Relaxed structures from a DFT study of an adlayer of C6H6 on Si-terminated hexagonal MoSi2(10-11)

They can include metastable forms and reference structures, such as a clean host or a free molecule. Learned potentials proposed many of the starting structures, and made any amorphous part.

A slab (C42H42Mo30Si70), relaxed in rev-vdW-DF2 with the first 45 atoms held:
184
Lattice="13.8718 0 0 -5.2924 12.8226 0 0 0 27.5" pbc="T T F"
Si 7.802 1.327 6.018
Si 2.546 1.763 6
Si 3.97 3.891 6.018
Si -1.287 4.328 6
Si 0.137 6.456 6.018
Si 8.752 6.892 6
Si -3.696 9.02 6.018
Si 4.919 9.457 6
Si 6.343 11.585 6.018
Si 1.086 12.021 6
Si 11.927 1.24 6.596
Si 8.094 3.804 6.596
Si 4.261 6.369 6.596
Si 0.429 8.933 6.596
Si -3.404 11.498 6.596
Si 5.538 2.025 7.139
Mo 0.258 2.458 7.148
Si 1.705 4.59 7.139
Mo 10.297 5.023 7.148
Si -2.128 7.154 7.139
Mo 6.464 7.587 7.148
Si 7.911 9.719 7.139
Mo 2.631 10.152 7.148
Si 4.079 12.283 7.139
Mo -1.202 12.716 7.148
Mo 9.633 1.958 7.717
Mo 5.8 4.523 7.717
Mo 1.968 7.087 7.717
Mo -1.865 9.652 7.717
Mo 8.174 12.216 7.717
Mo 7.054 0.176 8.287
Si 1.803 0.589 8.296
Mo 3.221 2.74 8.287
Si 11.842 3.153 8.296
Mo -0.612 5.305 8.287
Si 8.009 5.718 8.296
Mo 9.427 7.869 8.287
Si 4.176 8.282 8.296
Mo 5.594 10.434 8.287
Si 0.343 10.847 8.296
Si 11.172 0.112 8.839
Si 7.34 2.676 8.839
Si 3.507 5.241 8.839
Si -0.326 7.805 8.839
Si -4.159 10.37 8.839
Si 4.672 0.869 9.42
Si 13.309 1.325 9.374
Si 0.859 3.438 9.429
Si 9.472 3.883 9.382
Si 10.905 5.995 9.423
Si 5.646 6.458 9.376
Si 7.052 8.582 9.422
Si 1.806 9.018 9.375
Si 3.223 11.134 9.428
Si -2.029 11.575 9.376
Si 8.802 0.777 10.081
Si 4.968 3.333 10.071
Si 1.129 5.905 10.093
Si -2.7 8.472 10.085
Si 7.336 11.046 10.086
Mo 11.017 1.953 10.475
Si 8.632 6.698 10.517
Mo 3.343 7.088 10.479
Mo -0.49 9.644 10.481
Mo -4.322 12.216 10.475
Si 2.405 1.55 10.591
Si -1.42 4.107 10.59
Mo 7.192 4.527 10.582
Si 4.776 9.253 10.591
Si 0.942 11.791 10.589
Mo 6.521 1.444 11.149
Mo 2.718 4.053 11.199
Mo -1.133 6.603 11.189
Mo 8.903 9.18 11.164
Mo 5.071 11.747 11.175
Mo 0.08 2.209 11.615
Mo 10.134 4.775 11.6
Mo 6.298 7.367 11.613
Mo 2.447 9.906 11.616
Mo -1.393 12.462 11.604
Si 12.566 0.136 11.845
Si 8.756 2.662 11.849
Si 4.869 5.324 11.785
Si 1.061 7.828 11.839
Si -2.777 10.387 11.849
Si 0.364 4.672 12.244
Si 10.365 7.221 12.238
Si 6.576 9.838 12.236
Si 2.733 12.375 12.237
Si 4.198 2.075 12.26
Si 6.282 3.409 12.71
Si 1.654 0.355 12.831
Si 10.257 0.993 12.841
Si 11.707 2.938 12.819
Si 8.003 5.73 12.792
Si 2.588 6.126 12.837
Si 4.062 8.083 12.821
Si -1.267 8.678 12.829
Si 0.205 10.627 12.825
Si 8.779 11.239 12.834
H 4.475 11.12 14.545
C 6.59 3.909 14.604
C 7.597 5.055 14.68
H -1.145 12.505 14.824
H 5.584 4.224 14.921
H 0.975 7.624 14.934
H -0.507 4.61 15.054
H 8.571 7.889 15.077
C 6.989 2.626 15.218
C 8.913 4.706 15.244
H 7.164 5.953 15.15
H 6.23 1.841 15.277
H 9.657 5.505 15.329
H -0.096 2.174 15.379
C 8.853 8.841 15.534
H 6.834 9.619 15.494
H 3.057 9.367 15.579
C 4.282 11.144 15.621
H 2.713 1.537 15.65
C 8.252 2.398 15.661
C 9.235 3.449 15.651
H -2.924 8.33 15.697
C 4.337 0.119 15.808
C 7.877 9.813 15.763
H 10.722 0.123 15.946
C -3.689 9.09 15.876
H 10.234 3.25 16.044
C -0.846 4.114 15.969
C 0.825 7.595 16.017
H -0.53 9.268 16.01
H 8.508 1.425 16.084
C -0.608 2.75 16.155
C 3.489 10.153 16.204
H 0.734 11.654 16.222
C 3.532 1.162 16.272
H 2.147 5.915 16.303
C 8.232 11.034 16.34
C -3.335 10.317 16.443
C 4.822 12.162 16.41
H 7.462 11.787 16.515
C -0.027 8.518 16.625
C 0.095 12.46 16.593
H -2.295 10.53 16.698
C -4.31 11.288 16.677
H -1.674 5.925 16.809
C 1.489 6.641 16.789
C -1.509 4.853 16.95
H 4.18 7.247 17.006
H -4.023 12.248 17.112
H 4.27 4.758 17.183
C 12.838 2.126 17.331
C 5.086 6.754 17.361
H 13.032 1.062 17.486
C 3.768 1.717 17.532
C 5.138 5.362 17.463
C 3.245 10.171 17.579
C 6.195 7.521 17.726
H 6.147 8.609 17.658
C 4.578 12.183 17.785
C 5.627 0.196 17.851
H 3.131 2.523 17.903
C 6.299 4.736 17.922
H 6.342 3.647 17.988
C -0.222 8.484 18.007
H 2.625 9.395 18.032
C 11.93 4.226 18.12
C 1.302 6.61 18.172
C 7.36 6.896 18.176
C 4.815 1.231 18.321
C 12.169 2.863 18.311
C 7.413 5.504 18.271
H 10.291 0.158 18.401
H 8.231 7.499 18.442
C 3.794 11.184 18.369
H -0.889 9.206 18.484
H 1.16 12.645 18.461
H 8.327 5.012 18.61
H 1.822 5.865 18.777
C 0.444 7.529 18.78
H 11.412 4.804 18.888
H 11.839 2.375 19.23
H 4.998 1.663 19.308
H 3.61 11.195 19.445
H 0.294 7.501 19.861

A slab (C42H42Mo30Si70), relaxed in rev-vdW-DF2 with the first 45 atoms held:
184
Lattice="13.8718 0 0 -5.2924 12.8226 0 0 0 27.5" pbc="T T F"
Si 7.802 1.327 6.018
Si 2.546 1.763 6
Si 3.97 3.891 6.018
Si -1.287 4.328 6
Si 0.137 6.456 6.018
Si 8.752 6.892 6
Si -3.696 9.02 6.018
Si 4.919 9.457 6
Si 6.343 11.585 6.018
Si 1.086 12.021 6
Si 11.927 1.24 6.596
Si 8.094 3.804 6.596
Si 4.261 6.369 6.596
Si 0.429 8.933 6.596
Si -3.404 11.498 6.596
Si 5.538 2.025 7.139
Mo 0.258 2.458 7.148
Si 1.705 4.59 7.139
Mo 10.297 5.023 7.148
Si -2.128 7.154 7.139
Mo 6.464 7.587 7.148
Si 7.911 9.719 7.139
Mo 2.631 10.152 7.148
Si 4.079 12.283 7.139
Mo -1.202 12.716 7.148
Mo 9.633 1.958 7.717
Mo 5.8 4.523 7.717
Mo 1.968 7.087 7.717
Mo -1.865 9.652 7.717
Mo 8.174 12.216 7.717
Mo 7.054 0.176 8.287
Si 1.803 0.589 8.296
Mo 3.221 2.74 8.287
Si 11.842 3.153 8.296
Mo -0.612 5.305 8.287
Si 8.009 5.718 8.296
Mo 9.427 7.869 8.287
Si 4.176 8.282 8.296
Mo 5.594 10.434 8.287
Si 0.343 10.847 8.296
Si 11.172 0.112 8.839
Si 7.34 2.676 8.839
Si 3.507 5.241 8.839
Si -0.326 7.805 8.839
Si -4.159 10.37 8.839
Si 4.699 0.868 9.427
Si 13.307 1.323 9.376
Si 0.844 3.449 9.42
Si 9.471 3.888 9.373
Si 10.886 6.002 9.427
Si 5.637 6.447 9.379
Si 7.043 8.564 9.42
Si 1.813 9.02 9.375
Si 3.234 11.134 9.431
Si -2.026 11.579 9.384
Si 8.792 0.777 10.096
Si 4.963 3.341 10.092
Si 1.127 5.916 10.082
Si -2.693 8.464 10.072
Si 7.343 11.029 10.082
Si 2.422 1.568 10.52
Mo 11.003 1.962 10.468
Mo 7.174 4.516 10.48
Mo 3.338 7.081 10.467
Mo -0.483 9.646 10.478
Si -1.439 4.125 10.584
Si 8.604 6.655 10.588
Si 4.785 9.242 10.598
Si 0.947 11.806 10.596
Mo -4.303 12.212 10.588
Mo 8.893 9.125 11.133
Mo 6.53 1.48 11.195
Mo 2.694 4.052 11.168
Mo -1.138 6.617 11.169
Mo 5.087 11.751 11.193
Mo 0.087 2.24 11.593
Mo 10.107 4.773 11.614
Mo 6.272 7.339 11.608
Mo 2.46 9.905 11.618
Mo -1.376 12.473 11.612
Si 12.588 0.142 11.847
Si 8.727 2.699 11.842
Si 4.888 5.265 11.844
Si 1.061 7.835 11.842
Si -2.743 10.345 11.809
Si 0.361 4.702 12.222
Si 10.404 7.242 12.219
Si 2.742 12.374 12.244
Si 4.148 2.096 12.257
Si 6.606 9.79 12.27
Si 1.772 0.643 12.805
Si 10.28 0.988 12.818
Si 11.717 2.96 12.801
Si 6.398 3.552 12.831
Si 7.856 5.504 12.834
Si 2.563 6.139 12.819
Si 4.046 8.071 12.818
Si -1.249 8.693 12.849
Si 0.221 10.627 12.819
Si 8.702 11.054 12.774
H -1.434 5.473 14.464
C 1.227 0.057 14.617
H -3.507 10.766 14.572
C -4.418 11.386 14.564
H 0.18 1.98 15.003
H 4.148 5.117 14.997
C 0.115 0.897 15.146
H 8.569 3.007 15.078
H 2.152 0.244 15.205
H 9.716 7.276 15.204
H 4.785 11.348 15.247
H -1.358 11.501 15.168
H 8.507 0.548 15.409
H 1.908 4.161 15.519
C -1.093 5.381 15.499
H -0.02 7.256 15.468
C 4.289 10.42 15.543
H 7.27 7.06 15.579
H 6.124 9.283 15.594
C 8.474 10.916 15.579
H 2.304 11.283 15.563
C 4.055 4.321 15.743
C 5.042 9.259 15.732
C 2.904 10.383 15.715
C 12.951 0.37 15.842
H 11.766 3.501 15.816
H 8.455 9.847 15.812
C 2.799 3.783 16.03
C 8.768 2.584 16.067
C -0.31 6.388 16.068
C 4.405 8.066 16.079
C 2.269 9.195 16.083
H 12.167 1.025 16.232
H 6.175 4.267 16.17
H 4.983 7.148 16.2
C 9.33 7.138 16.22
H 1.185 9.187 16.223
C -1.041 11.274 16.189
C 7.605 11.779 16.154
H 5.654 0.093 16.261
C 8.739 1.201 16.255
C -1.47 4.272 16.259
C 3.021 8.033 16.258
C 5.193 3.847 16.401
C 7.954 7.016 16.432
H -2.356 9.568 16.396
H 2.537 7.089 16.516
C -0.064 12.063 16.797
C -1.593 10.188 16.873
H 6.864 11.422 16.872
C 2.682 2.766 16.982
H 9.084 4.51 16.99
C 9.057 3.43 17.139
H -2.584 7.135 17.13
H 1.7 2.346 17.213
C 5.075 2.83 17.349
C 10.213 7.062 17.299
C 0.081 6.292 17.406
C 9.009 0.658 17.513
C 3.819 2.29 17.639
C -1.065 4.167 17.59
C 7.463 6.818 17.725
H 3.698 12.398 17.656
H 5.968 2.458 17.858
H 6.391 6.714 17.897
H 0.672 7.087 17.864
C 0.361 11.768 18.094
H 12.506 3.301 18.184
C -0.292 5.179 18.164
C -1.171 9.895 18.17
H 3.727 1.487 18.373
C 9.321 2.889 18.399
C 9.3 1.505 18.586
C 9.721 6.864 18.59
H 1.128 12.385 18.568
H -1.606 9.049 18.706
C 8.347 6.742 18.803
C -0.193 10.685 18.78
H 9.547 3.555 19.235
H 0.024 5.1 19.206
H 10.416 6.795 19.43
H 9.511 1.083 19.571
H 7.961 6.58 19.812
H 0.138 10.456 19.794

A slab (C42H42Mo30Si70), relaxed in rev-vdW-DF2 with the first 45 atoms held:
184
Lattice="13.8718 0 0 -5.2924 12.8226 0 0 0 27.5" pbc="T T F"
Si 7.802 1.327 6.018
Si 2.546 1.763 6
Si 3.97 3.891 6.018
Si -1.287 4.328 6
Si 0.137 6.456 6.018
Si 8.752 6.892 6
Si -3.696 9.02 6.018
Si 4.919 9.457 6
Si 6.343 11.585 6.018
Si 1.086 12.021 6
Si 11.927 1.24 6.596
Si 8.094 3.804 6.596
Si 4.261 6.369 6.596
Si 0.429 8.933 6.596
Si -3.404 11.498 6.596
Si 5.538 2.025 7.139
Mo 0.258 2.458 7.148
Si 1.705 4.59 7.139
Mo 10.297 5.023 7.148
Si -2.128 7.154 7.139
Mo 6.464 7.587 7.148
Si 7.911 9.719 7.139
Mo 2.631 10.152 7.148
Si 4.079 12.283 7.139
Mo -1.202 12.716 7.148
Mo 9.633 1.958 7.717
Mo 5.8 4.523 7.717
Mo 1.968 7.087 7.717
Mo -1.865 9.652 7.717
Mo 8.174 12.216 7.717
Mo 7.054 0.176 8.287
Si 1.803 0.589 8.296
Mo 3.221 2.74 8.287
Si 11.842 3.153 8.296
Mo -0.612 5.305 8.287
Si 8.009 5.718 8.296
Mo 9.427 7.869 8.287
Si 4.176 8.282 8.296
Mo 5.594 10.434 8.287
Si 0.343 10.847 8.296
Si 11.172 0.112 8.839
Si 7.34 2.676 8.839
Si 3.507 5.241 8.839
Si -0.326 7.805 8.839
Si -4.159 10.37 8.839
Si 4.696 0.868 9.428
Si 13.306 1.323 9.375
Si 0.845 3.449 9.421
Si 9.471 3.886 9.374
Si 10.888 6.002 9.426
Si 5.637 6.446 9.381
Si 7.038 8.564 9.419
Si 1.813 9.021 9.373
Si 3.233 11.134 9.432
Si -2.026 11.581 9.382
Si 8.792 0.778 10.099
Si 4.962 3.34 10.092
Si 1.128 5.914 10.086
Si -2.689 8.462 10.068
Si 7.341 11.028 10.079
Si 2.417 1.568 10.526
Mo 11.002 1.963 10.467
Mo 7.173 4.514 10.485
Mo 3.342 7.085 10.473
Mo -0.481 9.65 10.473
Si -1.435 4.127 10.583
Si 8.606 6.653 10.583
Si 4.783 9.244 10.605
Si 0.943 11.805 10.603
Mo -4.305 12.212 10.579
Mo 8.894 9.118 11.119
Mo 6.529 1.48 11.192
Mo 2.694 4.053 11.168
Mo -1.137 6.619 11.171
Mo 5.088 11.753 11.2
Mo 0.086 2.24 11.594
Mo 10.11 4.776 11.612
Mo 6.274 7.339 11.611
Mo 2.454 9.906 11.615
Mo -1.384 12.472 11.614
Si 12.589 0.141 11.846
Si 8.728 2.701 11.849
Si 4.889 5.262 11.844
Si 1.057 7.839 11.841
Si -2.741 10.34 11.804
Si 4.148 2.095 12.248
Si 0.357 4.704 12.237
Si 10.405 7.247 12.223
Si 2.736 12.374 12.246
Si 6.609 9.791 12.272
Si 8.722 11.029 12.745
Si 1.744 0.619 12.807
Si 10.277 0.993 12.822
Si 11.717 2.975 12.799
Si 6.404 3.556 12.84
Si 7.869 5.515 12.826
Si 2.557 6.128 12.824
Si 4.032 8.05 12.827
Si -1.256 8.684 12.846
Si 0.205 10.614 12.836
C -4.431 11.325 14.549
C 1.121 0.012 14.605
H -3.495 10.744 14.59
H 5.786 0.81 14.734
H 3.926 10.498 14.704
H -0.081 1.856 14.892
H -1.737 5.579 14.923
C -0.082 0.772 15.036
H 2.225 2.908 15.006
H 4.102 4.53 15.002
H 1.993 0.269 15.242
H 0.624 6.253 15.323
H 8.654 2.307 15.388
H 10.27 4.191 15.394
C -1.519 6.513 15.449
C 8.407 10.79 15.471
H -1.101 11.881 15.473
H 2.015 11.855 15.532
H 7.073 7.471 15.554
C 12.73 0.186 15.652
C 5.297 0.898 15.708
C -0.193 6.897 15.66
H 10.267 7.018 15.748
H 8.415 9.715 15.668
C 3.58 10.381 15.734
C 2.306 3.642 15.814
C 3.356 4.563 15.801
H 7.357 5.024 15.813
C -2.566 7.327 15.894
H 11.887 0.801 15.975
C 7.431 11.595 15.957
C -0.901 12.74 16.121
C 9.371 2.407 16.209
H 6.273 2.759 16.209
C 10.286 3.462 16.209
H 5.021 8.844 16.205
C 2.509 11.144 16.199
C 0.093 8.102 16.304
C 5.571 1.988 16.537
C 7.258 7.051 16.548
H 1.13 8.407 16.461
C -2.279 8.531 16.543
C 4.198 9.458 16.579
H 6.626 11.192 16.577
C 7.415 5.671 16.693
C -0.951 8.92 16.744
C 3.471 5.509 16.822
H 4.293 6.228 16.809
H 0.558 2.932 16.872
C 1.375 3.657 16.854
H -3.097 9.162 16.903
C 11.21 3.587 17.249
H 11.92 4.418 17.249
H -0.724 9.862 17.246
H 8.654 0.659 17.256
C 9.37 1.481 17.254
C 3.755 0.034 17.36
C 2.066 11.001 17.516
H 7.214 8.961 17.567
C 7.339 7.882 17.669
H -2.254 12.095 17.68
C 4.936 2.104 17.774
C 1.493 4.6 17.878
C 2.536 5.528 17.859
C 3.758 9.311 17.896
H 1.227 11.603 17.875
C 7.654 5.12 17.954
H 7.796 4.043 18.061
C 4.026 1.129 18.185
C 10.295 1.606 18.294
C 11.216 2.656 18.29
H 5.137 2.97 18.41
C 2.693 10.086 18.365
H 4.247 8.59 18.555
H 0.76 4.619 18.688
H 2.618 6.274 18.653
C 7.575 7.332 18.93
H 10.297 0.877 19.108
H 3.519 1.226 19.146
H 11.94 2.751 19.102
C 7.732 5.951 19.073
H 2.345 9.969 19.393
H 7.643 7.983 19.804
H 7.924 5.522 20.058

A slab (C42H42Mo30Si70), relaxed in rev-vdW-DF2 with the first 45 atoms held:
184
Lattice="13.8718 0 0 -5.2924 12.8226 0 0 0 27.5" pbc="T T F"
Si 7.802 1.327 6.018
Si 2.546 1.763 6
Si 3.97 3.891 6.018
Si -1.287 4.328 6
Si 0.137 6.456 6.018
Si 8.752 6.892 6
Si -3.696 9.02 6.018
Si 4.919 9.457 6
Si 6.343 11.585 6.018
Si 1.086 12.021 6
Si 11.927 1.24 6.596
Si 8.094 3.804 6.596
Si 4.261 6.369 6.596
Si 0.429 8.933 6.596
Si -3.404 11.498 6.596
Si 5.538 2.025 7.139
Mo 0.258 2.458 7.148
Si 1.705 4.59 7.139
Mo 10.297 5.023 7.148
Si -2.128 7.154 7.139
Mo 6.464 7.587 7.148
Si 7.911 9.719 7.139
Mo 2.631 10.152 7.148
Si 4.079 12.283 7.139
Mo -1.202 12.716 7.148
Mo 9.633 1.958 7.717
Mo 5.8 4.523 7.717
Mo 1.968 7.087 7.717
Mo -1.865 9.652 7.717
Mo 8.174 12.216 7.717
Mo 7.054 0.176 8.287
Si 1.803 0.589 8.296
Mo 3.221 2.74 8.287
Si 11.842 3.153 8.296
Mo -0.612 5.305 8.287
Si 8.009 5.718 8.296
Mo 9.427 7.869 8.287
Si 4.176 8.282 8.296
Mo 5.594 10.434 8.287
Si 0.343 10.847 8.296
Si 11.172 0.112 8.839
Si 7.34 2.676 8.839
Si 3.507 5.241 8.839
Si -0.326 7.805 8.839
Si -4.159 10.37 8.839
Si 4.673 0.871 9.42
Si 13.31 1.326 9.372
Si 0.859 3.441 9.43
Si 9.474 3.885 9.38
Si 10.908 5.997 9.422
Si 5.645 6.453 9.379
Si 7.052 8.579 9.423
Si 1.805 9.017 9.375
Si 3.221 11.131 9.425
Si -2.028 11.576 9.377
Si 8.806 0.774 10.073
Si 4.97 3.338 10.073
Si 1.126 5.907 10.097
Si -2.701 8.473 10.091
Si 7.335 11.041 10.087
Mo 11.018 1.954 10.475
Si 8.634 6.701 10.513
Mo 3.341 7.087 10.477
Mo -0.489 9.647 10.481
Mo -4.325 12.211 10.476
Si 2.406 1.549 10.591
Si -1.422 4.11 10.593
Mo 7.195 4.525 10.584
Si 4.774 9.251 10.586
Si 0.942 11.79 10.588
Mo 6.529 1.444 11.148
Mo 2.712 4.053 11.192
Mo -1.135 6.608 11.192
Mo 8.899 9.178 11.176
Mo 5.069 11.742 11.168
Mo 0.081 2.212 11.611
Mo 10.129 4.775 11.602
Mo 6.294 7.366 11.608
Mo 2.446 9.906 11.611
Mo -1.389 12.469 11.605
Si 12.565 0.136 11.836
Si 8.767 2.657 11.825
Si 4.891 5.292 11.823
Si 1.058 7.833 11.847
Si -2.776 10.393 11.843
Si 4.215 2.094 12.25
Si 0.361 4.672 12.249
Si 10.365 7.221 12.246
Si 6.57 9.835 12.237
Si 2.74 12.373 12.225
Si 6.318 3.396 12.74
Si 1.674 0.363 12.822
Si 10.279 0.967 12.84
Si 11.699 2.94 12.827
Si 8.015 5.75 12.781
Si 2.587 6.125 12.831
Si 4.052 8.084 12.804
Si -1.262 8.691 12.835
Si 0.201 10.636 12.835
Si 8.767 11.267 12.841
H 4.411 10.699 14.428
C 6.895 3.767 14.591
C 7.474 5.18 14.67
H -3.772 9.28 14.683
H 4.921 0.563 14.838
H 0.207 6.527 14.818
H -0.259 1.489 14.904
H 7.454 1.654 14.936
H 6.704 5.926 14.913
C 7.8 2.685 15.05
H 5.925 3.7 15.122
H 2.801 1.824 15.208
H -2.239 6.336 15.207
H -0.537 3.895 15.472
C 8.696 5.344 15.469
H 2.353 9.876 15.55
C 4.224 10.955 15.473
H -1.878 10.618 15.578
C 8.993 2.937 15.65
H 9.018 6.369 15.682
C -3.833 9.704 15.688
H 6.04 12.115 15.674
C 4.645 0.887 15.847
C -0.216 6.828 15.78
H 3.925 7.672 15.814
C -0.356 1.795 15.949
C 9.435 4.285 15.895
H 9.611 2.104 15.993
C -1.592 6.723 16
C 3.454 1.587 16.054
H 3.563 5.216 16.067
H 8.056 8.927 16.052
C 3.069 10.489 16.105
C -2.764 10.445 16.195
C 5.137 11.75 16.172
C -0.511 3.145 16.268
C 4.591 7.082 16.448
H 10.357 4.445 16.458
C 8.897 9.491 16.463
C 4.391 5.707 16.588
H 1.696 7.388 16.618
H 8.425 12.605 16.711
H 6.405 0.03 16.768
C 0.62 7.315 16.787
C 5.474 0.578 16.928
C -0.305 0.836 16.961
H 5.779 8.791 17.013
C 5.644 7.711 17.117
C -2.132 7.107 17.229
C 3.082 1.971 17.344
C 5.248 4.957 17.398
H 10.664 7.042 17.402
C 2.831 10.81 17.444
H 2.147 2.51 17.505
H 5.089 3.884 17.516
C -2.828 10.96 17.49
C 4.893 12.08 17.507
C -0.624 3.542 17.603
C 8.835 10.002 17.762
H -0.736 4.599 17.851
C 6.507 6.958 17.916
H 1.929 10.441 17.939
H -1.997 11.547 17.884
C 0.078 7.7 18.015
H 5.603 12.709 18.049
C 6.31 5.582 18.054
C 3.742 11.606 18.142
C 5.103 0.962 18.219
C -1.297 7.597 18.235
C -0.424 1.229 18.296
C -3.959 10.727 18.277
C 3.906 1.653 18.427
H 7.339 7.442 18.431
H 7.941 9.845 18.371
C -0.586 2.58 18.616
H 6.989 4.992 18.672
H 0.733 8.077 18.804
H 13.495 0.48 19.09
H 5.75 0.72 19.066
H -1.724 7.908 19.191
H 3.554 11.861 19.187
H -4.006 11.129 19.291
H 3.615 1.953 19.436
H -0.674 2.887 19.661

A slab (Mo30Si70), relaxed in rev-vdW-DF2 with the first 45 atoms held:
100
Lattice="13.8718 0 0 -5.2924 12.8226 0 0 0 27.5" pbc="T T F"
Si 7.802 1.327 6.018
Si 2.546 1.763 6
Si 3.97 3.891 6.018
Si -1.287 4.328 6
Si 0.137 6.456 6.018
Si 8.752 6.892 6
Si -3.696 9.02 6.018
Si 4.919 9.457 6
Si 6.343 11.585 6.018
Si 1.086 12.021 6
Si 11.927 1.24 6.596
Si 8.094 3.804 6.596
Si 4.261 6.369 6.596
Si 0.429 8.933 6.596
Si -3.404 11.498 6.596
Si 5.538 2.025 7.139
Mo 0.258 2.458 7.148
Si 1.705 4.59 7.139
Mo 10.297 5.023 7.148
Si -2.128 7.154 7.139
Mo 6.464 7.587 7.148
Si 7.911 9.719 7.139
Mo 2.631 10.152 7.148
Si 4.079 12.283 7.139
Mo -1.202 12.716 7.148
Mo 9.633 1.958 7.717
Mo 5.8 4.523 7.717
Mo 1.968 7.087 7.717
Mo -1.865 9.652 7.717
Mo 8.174 12.216 7.717
Mo 7.054 0.176 8.287
Si 1.803 0.589 8.296
Mo 3.221 2.74 8.287
Si 11.842 3.153 8.296
Mo -0.612 5.305 8.287
Si 8.009 5.718 8.296
Mo 9.427 7.869 8.287
Si 4.176 8.282 8.296
Mo 5.594 10.434 8.287
Si 0.343 10.847 8.296
Si 11.172 0.112 8.839
Si 7.34 2.676 8.839
Si 3.507 5.241 8.839
Si -0.326 7.805 8.839
Si -4.159 10.37 8.839
Si 4.683 0.875 9.43
Si 13.305 1.326 9.376
Si 0.85 3.439 9.43
Si 9.472 3.89 9.375
Si 10.89 6.004 9.43
Si 5.639 6.455 9.376
Si 7.056 8.568 9.43
Si 1.806 9.019 9.376
Si 3.223 11.133 9.43
Si -2.026 11.584 9.375
Si 8.795 0.777 10.089
Si 4.962 3.342 10.089
Si 1.129 5.907 10.089
Si -2.704 8.471 10.089
Si 7.335 11.035 10.089
Mo 11.008 1.958 10.478
Mo 7.175 4.522 10.478
Mo 3.342 7.087 10.478
Mo -0.491 9.651 10.478
Mo -4.324 12.216 10.478
Si 2.402 1.547 10.595
Si -1.431 4.111 10.595
Si 8.607 6.676 10.594
Si 4.774 9.241 10.595
Si 0.942 11.805 10.595
Mo 6.531 1.48 11.176
Mo 2.698 4.045 11.176
Mo -1.135 6.61 11.177
Mo 8.904 9.174 11.176
Mo 5.071 11.739 11.176
Mo 0.071 2.211 11.614
Mo 10.11 4.776 11.613
Mo 6.277 7.34 11.613
Mo 2.444 9.904 11.614
Mo -1.389 12.469 11.614
Si 12.56 0.134 11.839
Si 8.727 2.698 11.839
Si 4.894 5.262 11.839
Si 1.062 7.827 11.838
Si -2.771 10.391 11.839
Si 4.204 2.114 12.237
Si 0.371 4.68 12.237
Si 10.41 7.243 12.236
Si 6.577 9.807 12.237
Si 2.745 12.372 12.237
Si 1.661 0.382 12.832
Si 10.249 0.99 12.833
Si 11.701 2.945 12.832
Si 6.415 3.555 12.833
Si 7.868 5.51 12.832
Si 2.582 6.118 12.833
Si 4.034 8.074 12.831
Si -1.253 8.682 12.833
Si 0.201 10.638 12.831
Si 8.79 11.248 12.833
